Relaxed surfaces of GaPt3 (Pm-3m)

Miller indices refer to the conventional cell with roughly a = 3.9 Å. A slab's termination, or an adsorbate's site, needn't be the most stable one. Unless it was free, the lattice is the bulk crystal's, which may come from another functional.

A (111) slab (4 Ga and 12 Pt atoms), relaxed in RPBE with the first 8 atoms held:
16
Lattice="5.6092 0 0 2.8046 4.8577 0 0 0 21.0899" pbc="T T F"
Ga 0 0 5.817
Pt 4.223 2.438 5.895
Pt 6.996 2.438 5.895
Pt 5.609 4.839 5.895
Pt 1.402 0.81 8.15
Pt 4.207 0.81 8.15
Pt 2.805 3.238 8.15
Ga 5.609 3.238 8.15
Pt 5.609 1.616 10.402
Pt 4.204 4.05 10.402
Pt 7.014 4.05 10.402
Ga 2.805 1.619 10.452
Pt 2.805 0.014 12.664
Pt 1.414 2.422 12.664
Pt 4.195 2.422 12.664
Ga 0 0 12.751
